Relaxed structures: GaAs0.0625Sb0.9375/AlAs0.5Sb0.5 on GaSb(001)

Each layer is strained to the substrate's lattice, and an alloy is one quasirandom cell.

A superlattice of the two layers (Al24As16Ga24Sb32), relaxed in r2SCAN:
96
Lattice="8.6394 0 0 0 8.6394 0 0 0 35.2981" pbc="T T T"
Ga 0.008 4.311 0.644
Ga 4.311 4.219 0.693
Ga 0.062 0.013 0.756
Ga 4.247 0.08 0.808
As 2.143 0.021 2.197
Sb 6.487 0.019 2.249
Sb 2.148 4.303 2.2
Sb 6.49 4.3 2.195
Ga 2.158 6.579 3.629
Ga 2.133 2.065 3.665
Ga 6.478 6.471 3.722
Ga 6.502 2.169 3.762
Sb 4.299 2.147 5.227
Sb 0.017 6.494 5.223
Sb 4.299 6.494 5.221
Sb 0.019 2.146 5.27
Ga 4.319 0 6.777
Ga 0.016 4.33 6.772
Ga 4.305 4.321 6.757
Ga -0.001 8.629 6.794
Sb 2.163 4.323 8.311
Sb 6.477 4.324 8.319
Sb 2.163 8.636 8.317
Sb 6.476 8.636 8.319
Ga 2.161 2.165 9.839
Ga 2.162 6.474 9.844
Ga 6.479 2.144 9.872
Ga 6.477 6.496 9.876
Sb 0.022 2.149 11.397
Sb 4.298 2.148 11.398
Sb 0.022 6.491 11.398
Sb 4.298 6.492 11.397
Ga 0.002 4.32 12.911
Ga 4.319 4.323 12.906
Ga 0.11 0.001 12.97
Ga 4.211 8.637 12.967
Sb 2.164 4.322 14.435
Sb 6.476 4.323 14.441
As 2.165 8.637 14.435
Sb 6.477 8.637 14.384
Ga 2.174 2.065 15.88
Ga 6.465 2.127 15.929
Ga 6.481 6.514 15.942
Ga 2.161 6.574 15.894
Sb 0.002 2.121 17.416
Sb 4.317 2.124 17.468
Sb 0.003 6.517 17.463
Sb 4.32 6.518 17.466
Al 8.561 4.296 18.937
Al 8.633 0.025 19.045
Al 4.409 4.322 18.974
Al 4.325 -0.001 19.079
As 2.141 0.021 20.395
As 6.496 0.014 20.387
Sb 2.148 4.31 20.422
As 6.502 4.303 20.363
Al 6.493 2.15 21.739
Al 6.566 6.484 21.681
Al 2.056 6.608 21.8
Al 2.152 2.043 21.854
As 4.36 2.114 23.121
As 8.604 2.127 23.125
As 8.593 6.518 23.139
Sb 4.349 6.505 23.186
Al 8.627 4.313 24.414
Al 8.53 0.015 24.517
Al 4.326 4.174 24.528
Al 4.445 0.127 24.632
Sb 2.131 0.04 26.02
As 6.526 0.052 26.009
Sb 2.119 4.274 26.019
Sb 6.515 4.288 26.027
Al 6.489 6.614 27.395
Al 6.597 2.044 27.515
Al 2.159 6.478 27.52
Al 2.025 2.153 27.639
Sb 4.356 2.129 29.007
As 8.585 2.118 29.023
Sb 4.37 6.516 29.013
Sb 8.596 6.505 29.015
Al 8.504 4.197 30.41
Al 8.624 0.108 30.508
Al 4.475 4.315 30.517
Al 4.329 0.011 30.614
Sb 2.132 4.292 31.838
As 2.12 0.044 31.875
As 6.516 0.031 31.902
As 6.528 4.283 31.946
Al 6.607 6.508 33.205
Al 2.025 6.585 33.217
Al 2.153 2.071 33.329
Al 6.493 2.122 33.309
As 0.008 2.126 34.643
As 4.315 2.113 34.633
As 0.004 6.517 34.649
Sb 4.31 6.506 34.605
